Relaxed surfaces of ZrBi2 (Pnma)

Miller indices refer to the conventional cell with roughly a = 7.7 Å, b = 4.1 Å, c = 9.9 Å. A slab's termination, or an adsorbate's site, needn't be the most stable one. Unless it was free, the lattice is the bulk crystal's, which may come from another functional.

A (101) slab with H added as an adsorbate (32 Bi, 1 H and 16 Zr atoms), relaxed in r2SCAN with the first 24 atoms held:
49
Lattice="8.3351 0 0 0 12.6544 0 0 0 26.2631" pbc="T T F"
Bi 1.042 2.696 6.194
Bi 5.209 2.696 6.194
Zr 3.126 0.684 6.693
Zr 7.293 0.684 6.693
Bi 3.126 9.421 7.126
Bi 7.293 9.421 7.126
Bi 1.042 6.078 7.377
Bi 5.209 6.078 7.377
Bi 1.042 11.58 8.159
Bi 5.209 11.58 8.159
Zr 3.126 3.845 8.283
Zr 7.293 3.845 8.283
Bi 3.126 1.01 9.543
Bi 7.293 1.01 9.543
Zr 1.042 8.908 9.478
Zr 5.209 8.908 9.478
Bi 3.126 6.599 9.719
Bi 7.293 6.599 9.719
Bi 1.042 3.415 10.541
Bi 5.209 3.415 10.541
Bi 3.126 10.209 11.404
Bi 7.293 10.209 11.404
Zr 1.042 12.538 11.454
Zr 5.209 12.538 11.454
Zr 3.126 4.852 12.291
Zr 7.293 4.866 12.344
Bi 1.032 7.198 12.334
Bi 5.22 7.198 12.334
Bi 3.126 1.319 13.228
Bi 7.293 1.351 13.193
Bi 1.007 10.801 14.045
Bi 5.244 10.801 14.045
Zr 3.126 8.529 14.228
Bi 1.036 3.714 14.268
Bi 5.215 3.714 14.268
Zr 7.293 8.457 14.285
Bi 3.126 5.82 15.354
Zr 0.991 0.9 15.469
Zr 5.26 0.9 15.469
Bi 7.293 5.748 15.629
Bi 3.126 11.265 16.326
Bi 7.293 11.36 16.428
Bi 1.076 7.906 16.581
Bi 5.176 7.906 16.581
Zr 1.364 4.241 17.185
Zr 4.887 4.241 17.185
Bi 3.126 1.918 17.412
Bi 7.293 2.29 17.456
H 3.126 4.812 18.133

A (101) slab with H added as an adsorbate (32 Bi, 1 H and 16 Zr atoms), relaxed in r2SCAN with the first 24 atoms held:
49
Lattice="8.3351 0 0 0 12.6544 0 0 0 26.2631" pbc="T T F"
Bi 1.042 2.696 6.194
Bi 5.209 2.696 6.194
Zr 3.126 0.684 6.693
Zr 7.293 0.684 6.693
Bi 3.126 9.421 7.126
Bi 7.293 9.421 7.126
Bi 1.042 6.078 7.377
Bi 5.209 6.078 7.377
Bi 1.042 11.58 8.159
Bi 5.209 11.58 8.159
Zr 3.126 3.845 8.283
Zr 7.293 3.845 8.283
Bi 3.126 1.01 9.543
Bi 7.293 1.01 9.543
Zr 1.042 8.908 9.478
Zr 5.209 8.908 9.478
Bi 3.126 6.599 9.719
Bi 7.293 6.599 9.719
Bi 1.042 3.415 10.541
Bi 5.209 3.415 10.541
Bi 3.126 10.209 11.404
Bi 7.293 10.209 11.404
Zr 1.042 12.538 11.454
Zr 5.209 12.538 11.454
Zr 3.116 4.864 12.324
Zr 7.303 4.864 12.324
Bi 1.042 7.199 12.328
Bi 5.209 7.183 12.356
Bi 3.126 1.326 13.221
Bi 7.292 1.326 13.221
Bi 1.042 10.786 14.03
Bi 5.209 10.788 14.039
Bi 1.042 3.719 14.247
Bi 5.209 3.73 14.242
Zr 3.121 8.473 14.264
Zr 7.297 8.473 14.264
Zr 1.042 0.864 15.465
Zr 5.209 0.884 15.472
Bi 3.079 5.794 15.605
Bi 7.34 5.794 15.605
Bi 3.123 11.289 16.377
Bi 7.296 11.289 16.377
Bi 5.209 7.925 16.591
Bi 1.042 8.052 16.569
Zr 5.209 4.087 17.097
Zr 1.042 4.073 17.24
Bi 3.146 2.03 17.509
Bi 7.273 2.03 17.509
H 1.042 5.141 18.782

A (101) slab with N added as an adsorbate (32 Bi, 1 N and 16 Zr atoms), relaxed in r2SCAN with the first 24 atoms held:
49
Lattice="8.3351 0 0 0 12.6544 0 0 0 26.2631" pbc="T T F"
Bi 1.042 2.696 6.194
Bi 5.209 2.696 6.194
Zr 3.126 0.684 6.693
Zr 7.293 0.684 6.693
Bi 3.126 9.421 7.126
Bi 7.293 9.421 7.126
Bi 1.042 6.078 7.377
Bi 5.209 6.078 7.377
Bi 1.042 11.58 8.159
Bi 5.209 11.58 8.159
Zr 3.126 3.845 8.283
Zr 7.293 3.845 8.283
Bi 3.126 1.01 9.543
Bi 7.293 1.01 9.543
Zr 1.042 8.908 9.478
Zr 5.209 8.908 9.478
Bi 3.126 6.599 9.719
Bi 7.293 6.599 9.719
Bi 1.042 3.415 10.541
Bi 5.209 3.415 10.541
Bi 3.126 10.209 11.404
Bi 7.293 10.209 11.404
Zr 1.042 12.538 11.454
Zr 5.209 12.538 11.454
Zr 3.126 4.85 12.303
Bi 1.038 7.179 12.332
Bi 5.213 7.179 12.332
Zr 7.293 4.86 12.357
Bi 3.125 1.292 13.243
Bi 7.293 1.418 13.185
Bi 0.972 10.801 14.044
Bi 5.28 10.801 14.044
Zr 3.126 8.508 14.214
Bi 1.076 3.739 14.253
Bi 5.176 3.739 14.253
Zr 7.293 8.438 14.271
Zr 0.994 0.882 15.48
Zr 5.258 0.882 15.48
Bi 3.126 5.862 15.529
Bi 7.293 5.727 15.698
Bi 3.126 11.072 16.322
Bi 7.293 11.423 16.513
Bi 1.016 8.016 16.554
Bi 5.235 8.016 16.554
Zr 1.357 3.914 17.193
Zr 4.895 3.913 17.193
Bi 7.294 2.053 17.56
Bi 3.126 1.367 17.706
N 3.126 3.714 18.078

A (101) slab (32 Bi and 16 Zr atoms), relaxed in r2SCAN with the first 24 atoms held:
48
Lattice="8.3351 0 0 0 12.6544 0 0 0 26.2631" pbc="T T F"
Bi 1.042 2.696 6.194
Bi 5.209 2.696 6.194
Zr 3.126 0.684 6.693
Zr 7.293 0.684 6.693
Bi 3.126 9.421 7.126
Bi 7.293 9.421 7.126
Bi 1.042 6.078 7.377
Bi 5.209 6.078 7.377
Bi 1.042 11.58 8.159
Bi 5.209 11.58 8.159
Zr 3.126 3.845 8.283
Zr 7.293 3.845 8.283
Bi 3.126 1.01 9.543
Bi 7.293 1.01 9.543
Zr 1.042 8.908 9.478
Zr 5.209 8.908 9.478
Bi 3.126 6.599 9.719
Bi 7.293 6.599 9.719
Bi 1.042 3.415 10.541
Bi 5.209 3.415 10.541
Bi 3.126 10.209 11.404
Bi 7.293 10.209 11.404
Zr 1.042 12.538 11.454
Zr 5.209 12.538 11.454
Zr 3.126 4.877 12.307
Zr 7.293 4.879 12.306
Bi 1.042 7.21 12.37
Bi 5.209 7.21 12.37
Bi 3.125 1.336 13.224
Bi 7.293 1.334 13.224
Bi 1.04 10.815 14.053
Bi 5.211 10.815 14.053
Bi 1.041 3.74 14.213
Bi 5.21 3.74 14.213
Zr 3.126 8.507 14.294
Zr 7.293 8.505 14.293
Zr 1.042 0.923 15.487
Zr 5.209 0.923 15.487
Bi 3.126 5.824 15.588
Bi 7.293 5.825 15.585
Bi 3.126 11.338 16.386
Bi 7.293 11.343 16.394
Bi 1.042 7.969 16.639
Bi 5.209 7.969 16.639
Zr 1.04 4.098 17.062
Zr 5.211 4.097 17.062
Bi 3.126 2.084 17.571
Bi 7.294 2.08 17.578

A (210) slab (24 Bi and 12 Zr atoms), relaxed in r2SCAN with the first 12 atoms held:
36
Lattice="9.9959 0 0 0 11.3881 0 0 0 21.9991" pbc="T T F"
Zr 3.399 2.038 10.34
Zr 1.598 7.732 10.34
Bi 1.533 4.609 10.636
Bi 3.465 10.303 10.636
Bi 0.471 1.476 10.943
Bi 4.527 7.17 10.943
Bi 5.469 4.218 11.056
Bi 9.525 9.912 11.056
Bi 6.531 1.085 11.363
Bi 8.463 6.779 11.363
Zr 8.397 3.656 11.659
Zr 6.596 9.35 11.659
Bi 5.452 1.105 7.77
Bi 1.716 1.509 7.779
Zr 1.563 4.598 7.837
Bi 9.541 6.799 7.77
Bi 3.282 7.203 7.779
Zr 3.434 10.292 7.837
Bi 4.604 4.09 7.971
Bi 0.394 9.784 7.971
Bi 8.433 3.732 8.526
Bi 6.56 9.426 8.526
Zr 8.265 0.621 8.979
Zr 6.729 6.315 8.979
Zr 3.267 5.074 13.02
Zr 1.731 10.768 13.02
Bi 3.436 1.962 13.474
Bi 1.562 7.656 13.474
Bi 9.602 1.604 14.028
Bi 5.392 7.298 14.028
Zr 6.561 1.096 14.163
Bi 6.714 4.186 14.221
Bi 0.455 4.589 14.229
Zr 8.432 6.79 14.163
Bi 8.28 9.88 14.221
Bi 4.543 10.283 14.229

A (210) slab with H added as an adsorbate (24 Bi, 1 H and 12 Zr atoms), relaxed in r2SCAN with the first 18 atoms held:
37
Lattice="9.9959 0 0 0 11.3881 0 0 0 21.9991" pbc="T T F"
Bi 5.452 1.105 6.52
Bi 1.716 1.509 6.529
Bi 9.541 6.799 6.52
Bi 3.282 7.203 6.529
Zr 1.563 4.598 6.587
Zr 3.434 10.292 6.587
Bi 4.604 4.09 6.721
Bi 0.394 9.784 6.721
Bi 8.433 3.732 7.276
Bi 6.56 9.426 7.276
Zr 8.265 0.621 7.729
Zr 6.729 6.315 7.729
Zr 3.399 2.038 9.09
Zr 1.598 7.732 9.09
Bi 1.533 4.609 9.386
Bi 3.465 10.303 9.386
Bi 0.471 1.476 9.693
Bi 4.527 7.17 9.693
Bi 5.489 4.211 9.8
Bi 9.491 9.909 9.804
Bi 8.563 6.786 9.946
Bi 6.446 1.106 9.965
Zr 8.47 3.636 10.432
Zr 6.504 9.349 10.413
Zr 3.267 5.074 11.755
Zr 1.716 10.764 11.753
Bi 3.393 1.952 12.209
Bi 1.578 7.643 12.218
Bi 9.599 1.605 12.727
Zr 8.438 6.82 12.779
Bi 5.38 7.315 12.757
Zr 6.536 1.136 12.884
Bi 6.711 4.258 12.89
Bi 8.264 9.898 12.906
Bi 0.456 4.604 12.976
Bi 4.498 10.308 12.983
H 7.467 1.584 14.46

A (210) slab with H added as an adsorbate (24 Bi, 1 H and 12 Zr atoms), relaxed in r2SCAN with the first 18 atoms held:
37
Lattice="9.9959 0 0 0 11.3881 0 0 0 21.9991" pbc="T T F"
Bi 5.452 1.105 6.52
Bi 1.716 1.509 6.529
Bi 9.541 6.799 6.52
Bi 3.282 7.203 6.529
Zr 1.563 4.598 6.587
Zr 3.434 10.292 6.587
Bi 4.604 4.09 6.721
Bi 0.394 9.784 6.721
Bi 8.433 3.732 7.276
Bi 6.56 9.426 7.276
Zr 8.265 0.621 7.729
Zr 6.729 6.315 7.729
Zr 3.399 2.038 9.09
Zr 1.598 7.732 9.09
Bi 1.533 4.609 9.386
Bi 3.465 10.303 9.386
Bi 0.471 1.476 9.693
Bi 4.527 7.17 9.693
Bi 5.482 4.212 9.765
Bi 9.501 9.906 9.803
Bi 6.409 1.104 9.933
Bi 8.562 6.777 9.958
Zr 8.467 3.649 10.41
Zr 6.501 9.37 10.408
Zr 3.253 5.1 11.778
Zr 1.747 10.788 11.751
Bi 3.519 1.947 12.249
Bi 1.552 7.66 12.231
Zr 6.57 1.025 12.771
Bi 9.612 1.577 12.776
H 4.893 4.582 12.821
Zr 8.379 6.762 12.79
Bi 5.388 7.354 12.758
Bi 8.237 9.841 12.934
Bi 0.437 4.579 12.985
Bi 4.519 10.269 12.986
Bi 6.909 4.09 13.087

A (210) slab with H added as an adsorbate (24 Bi, 1 H and 12 Zr atoms), relaxed in r2SCAN with the first 18 atoms held:
37
Lattice="9.9959 0 0 0 11.3881 0 0 0 21.9991" pbc="T T F"
Bi 5.452 1.105 6.52
Bi 1.716 1.509 6.529
Bi 9.541 6.799 6.52
Bi 3.282 7.203 6.529
Zr 1.563 4.598 6.587
Zr 3.434 10.292 6.587
Bi 4.604 4.09 6.721
Bi 0.394 9.784 6.721
Bi 8.433 3.732 7.276
Bi 6.56 9.426 7.276
Zr 8.265 0.621 7.729
Zr 6.729 6.315 7.729
Zr 3.399 2.038 9.09
Zr 1.598 7.732 9.09
Bi 1.533 4.609 9.386
Bi 3.465 10.303 9.386
Bi 0.471 1.476 9.693
Bi 4.527 7.17 9.693
Bi 5.493 4.221 9.768
Bi 9.498 9.896 9.785
Bi 6.403 1.082 9.932
Bi 8.587 6.771 9.94
Zr 8.428 3.628 10.404
Zr 6.496 9.361 10.392
Zr 3.362 5.109 11.735
Zr 1.718 10.77 11.742
Bi 3.451 1.983 12.214
Bi 1.568 7.652 12.216
Bi 0.45 4.47 12.636
Zr 6.527 1.097 12.768
Bi 9.576 1.48 12.815
Zr 8.445 6.795 12.805
Bi 5.401 7.365 12.769
Bi 6.604 4.211 12.859
Bi 8.227 9.881 12.911
Bi 4.503 10.309 12.981
H 9.271 5.556 14.097

A (210) slab with N added as an adsorbate (24 Bi, 1 N and 12 Zr atoms), relaxed in r2SCAN with the first 18 atoms held:
37
Lattice="9.9959 0 0 0 11.3881 0 0 0 21.9991" pbc="T T F"
Bi 5.452 1.105 6.52
Bi 1.716 1.509 6.529
Bi 9.541 6.799 6.52
Bi 3.282 7.203 6.529
Zr 1.563 4.598 6.587
Zr 3.434 10.292 6.587
Bi 4.604 4.09 6.721
Bi 0.394 9.784 6.721
Bi 8.433 3.732 7.276
Bi 6.56 9.426 7.276
Zr 8.265 0.621 7.729
Zr 6.729 6.315 7.729
Zr 3.399 2.038 9.09
Zr 1.598 7.732 9.09
Bi 1.533 4.609 9.386
Bi 3.465 10.303 9.386
Bi 0.471 1.476 9.693
Bi 4.527 7.17 9.693
Bi 5.488 4.194 9.764
Bi 9.477 9.914 9.803
Bi 6.4 1.07 9.947
Bi 8.698 6.669 9.856
Zr 8.464 3.644 10.409
Zr 6.572 9.29 10.824
Zr 3.255 5.026 11.738
Zr 1.704 10.868 11.754
Bi 3.405 1.974 12.219
Bi 1.518 7.707 12.221
N 7.391 8.438 12.464
Zr 8.333 6.735 12.685
Zr 6.591 1.264 12.772
Bi 9.659 1.869 12.759
Bi 6.552 4.315 12.883
Bi 4.675 7.39 12.953
Bi 4.451 10.541 13.124
Bi 0.622 4.732 13.191
Bi 8.611 10.386 13.174

A (210) slab (24 Bi and 12 Zr atoms), relaxed in r2SCAN with the first 18 atoms held:
36
Lattice="9.9959 0 0 0 11.3881 0 0 0 21.9991" pbc="T T F"
Bi 5.452 1.105 6.52
Bi 1.716 1.509 6.529
Bi 9.541 6.799 6.52
Bi 3.282 7.203 6.529
Zr 1.563 4.598 6.587
Zr 3.434 10.292 6.587
Bi 4.604 4.09 6.721
Bi 0.394 9.784 6.721
Bi 8.433 3.732 7.276
Bi 6.56 9.426 7.276
Zr 8.265 0.621 7.729
Zr 6.729 6.315 7.729
Zr 3.399 2.038 9.09
Zr 1.598 7.732 9.09
Bi 1.533 4.609 9.386
Bi 3.465 10.303 9.386
Bi 0.471 1.476 9.693
Bi 4.527 7.17 9.693
Bi 5.494 4.212 9.801
Bi 9.501 9.905 9.802
Bi 6.42 1.091 9.944
Bi 8.574 6.786 9.945
Zr 8.489 3.649 10.415
Zr 6.507 9.342 10.414
Zr 3.272 5.073 11.753
Zr 1.728 10.769 11.753
Bi 3.428 1.956 12.225
Bi 1.568 7.649 12.224
Zr 6.56 1.103 12.778
Bi 9.603 1.599 12.769
Zr 8.437 6.798 12.779
Bi 5.395 7.296 12.768
Bi 6.745 4.191 12.922
Bi 8.242 9.885 12.927
Bi 0.461 4.602 12.973
Bi 4.538 10.295 12.972

A (103) slab (24 Bi and 12 Zr atoms), relaxed in r2SCAN with the first 12 atoms held:
36
Lattice="4.1676 0 0 0 25.3348 0 0 0 22.8152" pbc="T T F"
Bi 1.042 4.761 10.562
Zr 1.042 12.289 10.607
Zr 1.042 8.013 10.731
Bi 1.042 0.932 11.098
Bi 1.042 21.939 11.343
Bi 1.042 17.057 11.427
Bi 3.126 19.352 11.388
Bi 3.126 14.47 11.472
Bi 3.126 10.142 11.717
Zr 3.126 3.061 12.084
Zr 3.126 24.12 12.208
Bi 3.126 6.313 12.254
Bi 3.126 3.588 6.816
Bi 1.042 22.942 7.386
Zr 1.042 5.503 7.769
Bi 1.042 19.184 8.074
Bi 1.042 10.066 8.232
Bi 3.126 12.313 8.178
Bi 3.126 7.517 8.513
Zr 1.042 2.478 8.595
Bi 1.042 14.893 8.672
Bi 3.126 24.666 8.965
Zr 3.126 17.202 9.139
Zr 3.126 21.286 9.064
Zr 1.042 19.207 13.676
Bi 1.042 11.743 13.85
Zr 1.042 15.123 13.751
Bi 3.126 21.516 14.143
Zr 3.126 8.596 14.22
Bi 1.042 3.557 14.302
Bi 3.126 1.008 14.583
Bi 1.042 24.096 14.637
Bi 3.126 17.225 14.741
Zr 3.126 5.571 15.046
Bi 3.126 13.467 15.429
Bi 1.042 7.486 15.999

A (103) slab (24 Bi and 12 Zr atoms), relaxed in r2SCAN with the first 20 atoms held:
36
Lattice="4.1676 0 0 0 25.3348 0 0 0 22.8152" pbc="T T F"
Bi 3.126 3.588 5.566
Bi 1.042 22.942 6.136
Zr 1.042 5.503 6.519
Bi 1.042 19.184 6.824
Bi 3.126 12.313 6.928
Bi 1.042 10.066 6.982
Zr 1.042 2.478 7.345
Bi 3.126 7.517 7.263
Bi 1.042 14.893 7.422
Bi 3.126 24.666 7.715
Zr 3.126 21.286 7.814
Zr 3.126 17.202 7.889
Bi 1.042 4.761 9.312
Zr 1.042 12.289 9.357
Zr 1.042 8.013 9.481
Bi 1.042 0.932 9.848
Bi 3.126 19.352 10.138
Bi 1.042 21.939 10.093
Bi 3.126 14.47 10.222
Bi 1.042 17.057 10.177
Bi 3.126 10.217 10.338
Zr 3.126 3.1 10.953
Zr 3.126 24.201 11.049
Bi 3.126 6.75 11.241
Zr 1.042 19.221 12.422
Bi 1.042 11.736 12.542
Zr 1.042 15.082 12.498
Bi 3.126 21.527 12.879
Bi 1.042 3.8 13.125
Zr 3.126 9.133 13.168
Bi 3.126 1.085 13.386
Bi 3.126 17.184 13.485
Bi 1.042 24.184 13.465
Zr 3.126 5.817 13.892
Bi 3.126 13.398 14.216
Bi 1.042 7.777 14.808

A (103) slab with H added as an adsorbate (48 Bi, 1 H and 24 Zr atoms), relaxed in r2SCAN with the first 40 atoms held:
73
Lattice="8.3351 0 0 0 25.3348 0 0 0 22.8152" pbc="T T F"
Bi 3.126 3.588 5.566
Bi 7.293 3.588 5.566
Bi 1.042 22.942 6.136
Bi 5.209 22.942 6.136
Zr 1.042 5.503 6.519
Zr 5.209 5.503 6.519
Bi 1.042 19.184 6.824
Bi 5.209 19.184 6.824
Bi 3.126 12.313 6.928
Bi 7.293 12.313 6.928
Bi 1.042 10.066 6.982
Bi 5.209 10.066 6.982
Zr 1.042 2.478 7.345
Zr 5.209 2.478 7.345
Bi 3.126 7.517 7.263
Bi 7.293 7.517 7.263
Bi 1.042 14.893 7.422
Bi 5.209 14.893 7.422
Bi 3.126 24.666 7.715
Bi 7.293 24.666 7.715
Zr 3.126 21.286 7.814
Zr 7.293 21.286 7.814
Zr 3.126 17.202 7.889
Zr 7.293 17.202 7.889
Bi 1.042 4.761 9.312
Bi 5.209 4.761 9.312
Zr 1.042 12.289 9.357
Zr 5.209 12.289 9.357
Zr 1.042 8.013 9.481
Zr 5.209 8.013 9.481
Bi 1.042 0.932 9.848
Bi 5.209 0.932 9.848
Bi 3.126 19.352 10.138
Bi 7.293 19.352 10.138
Bi 1.042 21.939 10.093
Bi 5.209 21.939 10.093
Bi 3.126 14.47 10.222
Bi 7.293 14.47 10.222
Bi 1.042 17.057 10.177
Bi 5.209 17.057 10.177
Bi 3.119 10.228 10.35
Bi 7.3 10.228 10.35
Zr 3.261 3.087 10.933
Zr 7.158 3.087 10.933
Zr 3.132 24.205 11.048
Zr 7.287 24.205 11.048
Bi 3.125 6.584 11.234
Bi 7.294 6.584 11.234
Zr 1.042 19.222 12.426
Zr 5.209 19.226 12.44
Zr 1.042 15.142 12.498
Zr 5.209 15.15 12.513
Bi 5.209 11.787 12.56
Bi 1.042 11.863 12.566
Bi 1.042 3.65 12.797
Bi 3.103 21.551 12.856
Bi 7.316 21.551 12.856
Zr 3.577 8.938 13.017
Zr 6.842 8.938 13.017
Bi 5.209 3.83 13.237
Bi 3.183 1.109 13.405
Bi 7.236 1.109 13.405
Bi 1.042 24.209 13.447
Bi 3.13 17.243 13.499
Bi 7.289 17.243 13.499
Bi 5.209 24.153 13.467
Zr 2.68 5.762 14.016
Zr 7.738 5.762 14.016
Bi 3.139 13.496 14.201
Bi 7.28 13.496 14.201
Bi 1.042 8.273 14.37
Bi 5.209 7.244 14.835
H 1.042 5.407 15.13

A (103) slab with H added as an adsorbate (48 Bi, 1 H and 24 Zr atoms), relaxed in r2SCAN with the first 40 atoms held:
73
Lattice="8.3351 0 0 0 25.3348 0 0 0 22.8152" pbc="T T F"
Bi 3.126 3.588 5.566
Bi 7.293 3.588 5.566
Bi 1.042 22.942 6.136
Bi 5.209 22.942 6.136
Zr 1.042 5.503 6.519
Zr 5.209 5.503 6.519
Bi 1.042 19.184 6.824
Bi 5.209 19.184 6.824
Bi 3.126 12.313 6.928
Bi 7.293 12.313 6.928
Bi 1.042 10.066 6.982
Bi 5.209 10.066 6.982
Zr 1.042 2.478 7.345
Zr 5.209 2.478 7.345
Bi 3.126 7.517 7.263
Bi 7.293 7.517 7.263
Bi 1.042 14.893 7.422
Bi 5.209 14.893 7.422
Bi 3.126 24.666 7.715
Bi 7.293 24.666 7.715
Zr 3.126 21.286 7.814
Zr 7.293 21.286 7.814
Zr 3.126 17.202 7.889
Zr 7.293 17.202 7.889
Bi 1.042 4.761 9.312
Bi 5.209 4.761 9.312
Zr 1.042 12.289 9.357
Zr 5.209 12.289 9.357
Zr 1.042 8.013 9.481
Zr 5.209 8.013 9.481
Bi 1.042 0.932 9.848
Bi 5.209 0.932 9.848
Bi 3.126 19.352 10.138
Bi 7.293 19.352 10.138
Bi 1.042 21.939 10.093
Bi 5.209 21.939 10.093
Bi 3.126 14.47 10.222
Bi 7.293 14.47 10.222
Bi 1.042 17.057 10.177
Bi 5.209 17.057 10.177
Bi 3.118 10.176 10.301
Bi 7.301 10.176 10.301
Zr 3.13 3.106 10.962
Zr 7.288 3.106 10.962
Zr 3.126 24.189 11.042
Zr 7.293 24.189 11.042
Bi 3.131 6.787 11.251
Bi 7.288 6.787 11.251
Zr 1.042 19.205 12.44
Zr 5.209 19.219 12.422
Bi 5.209 11.735 12.511
Bi 1.042 11.778 12.515
Zr 5.209 15.085 12.529
Zr 1.042 15.051 12.553
Bi 3.114 21.526 12.872
Bi 7.305 21.526 12.872
Bi 1.042 3.857 13.114
Bi 5.209 3.865 13.127
Zr 3.165 9.249 13.185
Zr 7.254 9.249 13.185
Bi 3.132 1.102 13.372
Bi 7.287 1.102 13.372
Bi 3.15 17.207 13.496
Bi 7.269 17.207 13.496
Bi 1.042 24.205 13.466
Bi 5.209 24.196 13.46
Zr 3.106 5.872 13.9
Zr 7.313 5.872 13.9
Bi 3.162 13.352 14.238
Bi 7.257 13.352 14.238
H 1.042 14.778 14.445
Bi 5.209 7.827 14.808
Bi 1.042 7.872 14.791

A (103) slab with H added as an adsorbate (48 Bi, 1 H and 24 Zr atoms), relaxed in r2SCAN with the first 40 atoms held:
73
Lattice="8.3351 0 0 0 25.3348 0 0 0 22.8152" pbc="T T F"
Bi 3.126 3.588 5.566
Bi 7.293 3.588 5.566
Bi 1.042 22.942 6.136
Bi 5.209 22.942 6.136
Zr 1.042 5.503 6.519
Zr 5.209 5.503 6.519
Bi 1.042 19.184 6.824
Bi 5.209 19.184 6.824
Bi 3.126 12.313 6.928
Bi 7.293 12.313 6.928
Bi 1.042 10.066 6.982
Bi 5.209 10.066 6.982
Zr 1.042 2.478 7.345
Zr 5.209 2.478 7.345
Bi 3.126 7.517 7.263
Bi 7.293 7.517 7.263
Bi 1.042 14.893 7.422
Bi 5.209 14.893 7.422
Bi 3.126 24.666 7.715
Bi 7.293 24.666 7.715
Zr 3.126 21.286 7.814
Zr 7.293 21.286 7.814
Zr 3.126 17.202 7.889
Zr 7.293 17.202 7.889
Bi 1.042 4.761 9.312
Bi 5.209 4.761 9.312
Zr 1.042 12.289 9.357
Zr 5.209 12.289 9.357
Zr 1.042 8.013 9.481
Zr 5.209 8.013 9.481
Bi 1.042 0.932 9.848
Bi 5.209 0.932 9.848
Bi 3.126 19.352 10.138
Bi 7.293 19.352 10.138
Bi 1.042 21.939 10.093
Bi 5.209 21.939 10.093
Bi 3.126 14.47 10.222
Bi 7.293 14.47 10.222
Bi 1.042 17.057 10.177
Bi 5.209 17.057 10.177
Bi 3.127 10.211 10.34
Bi 7.294 10.204 10.33
Zr 3.122 3.097 10.96
Zr 7.297 3.086 10.951
Zr 3.123 24.205 10.986
Zr 7.289 24.17 10.993
Bi 3.126 6.725 11.234
Bi 7.292 6.721 11.233
Zr 5.25 19.141 12.439
Bi 1.034 11.719 12.538
Bi 5.219 11.727 12.541
Zr 1.058 15.078 12.5
Zr 5.2 15.073 12.498
Zr 1.099 19.178 12.461
Bi 3.278 21.54 12.782
Bi 5.203 3.739 13.138
Bi 1.049 3.77 13.125
Zr 3.121 9.099 13.165
Zr 7.293 9.105 13.153
Bi 3.061 1.015 13.399
Bi 7.35 1.058 13.381
Bi 0.986 24.07 13.374
Bi 5.242 24.191 13.371
Bi 7.304 17.145 13.52
Bi 3.128 17.154 13.53
Bi 7.004 21.318 13.643
H 0.521 20.522 13.786
Zr 3.14 5.786 13.885
Zr 7.283 5.774 13.883
Bi 3.124 13.358 14.209
Bi 7.298 13.413 14.211
Bi 1.036 7.743 14.795
Bi 5.214 7.757 14.802

A (103) slab with H added as an adsorbate (48 Bi, 1 H and 24 Zr atoms), relaxed in r2SCAN with the first 40 atoms held:
73
Lattice="8.3351 0 0 0 25.3348 0 0 0 22.8152" pbc="T T F"
Bi 3.126 3.588 5.566
Bi 7.293 3.588 5.566
Bi 1.042 22.942 6.136
Bi 5.209 22.942 6.136
Zr 1.042 5.503 6.519
Zr 5.209 5.503 6.519
Bi 1.042 19.184 6.824
Bi 5.209 19.184 6.824
Bi 3.126 12.313 6.928
Bi 7.293 12.313 6.928
Bi 1.042 10.066 6.982
Bi 5.209 10.066 6.982
Zr 1.042 2.478 7.345
Zr 5.209 2.478 7.345
Bi 3.126 7.517 7.263
Bi 7.293 7.517 7.263
Bi 1.042 14.893 7.422
Bi 5.209 14.893 7.422
Bi 3.126 24.666 7.715
Bi 7.293 24.666 7.715
Zr 3.126 21.286 7.814
Zr 7.293 21.286 7.814
Zr 3.126 17.202 7.889
Zr 7.293 17.202 7.889
Bi 1.042 4.761 9.312
Bi 5.209 4.761 9.312
Zr 1.042 12.289 9.357
Zr 5.209 12.289 9.357
Zr 1.042 8.013 9.481
Zr 5.209 8.013 9.481
Bi 1.042 0.932 9.848
Bi 5.209 0.932 9.848
Bi 3.126 19.352 10.138
Bi 7.293 19.352 10.138
Bi 1.042 21.939 10.093
Bi 5.209 21.939 10.093
Bi 3.126 14.47 10.222
Bi 7.293 14.47 10.222
Bi 1.042 17.057 10.177
Bi 5.209 17.057 10.177
Bi 3.157 10.257 10.32
Bi 7.262 10.257 10.32
Zr 3.105 3.077 10.943
Zr 7.314 3.077 10.943
Zr 3.128 24.181 11.041
Zr 7.29 24.181 11.041
Bi 3.152 6.571 11.166
Bi 7.267 6.571 11.166
H 1.042 8.657 11.937
Zr 1.042 19.206 12.438
Zr 5.209 19.211 12.431
Bi 1.042 11.795 12.548
Zr 1.042 15.115 12.503
Zr 5.209 15.106 12.493
Bi 5.209 11.794 12.569
Bi 3.128 21.517 12.869
Bi 7.291 21.517 12.869
Zr 2.762 8.937 12.962
Zr 7.657 8.937 12.962
Bi 5.209 3.71 13.104
Bi 1.042 3.763 13.125
Bi 3.114 1.065 13.384
Bi 7.305 1.065 13.384
Bi 3.131 17.211 13.497
Bi 7.288 17.211 13.497
Bi 1.042 24.147 13.455
Bi 5.209 24.171 13.454
Zr 3.186 5.734 13.876
Zr 7.232 5.734 13.876
Bi 3.108 13.464 14.208
Bi 7.311 13.464 14.208
Bi 5.209 7.841 14.497
Bi 1.042 7.54 14.927
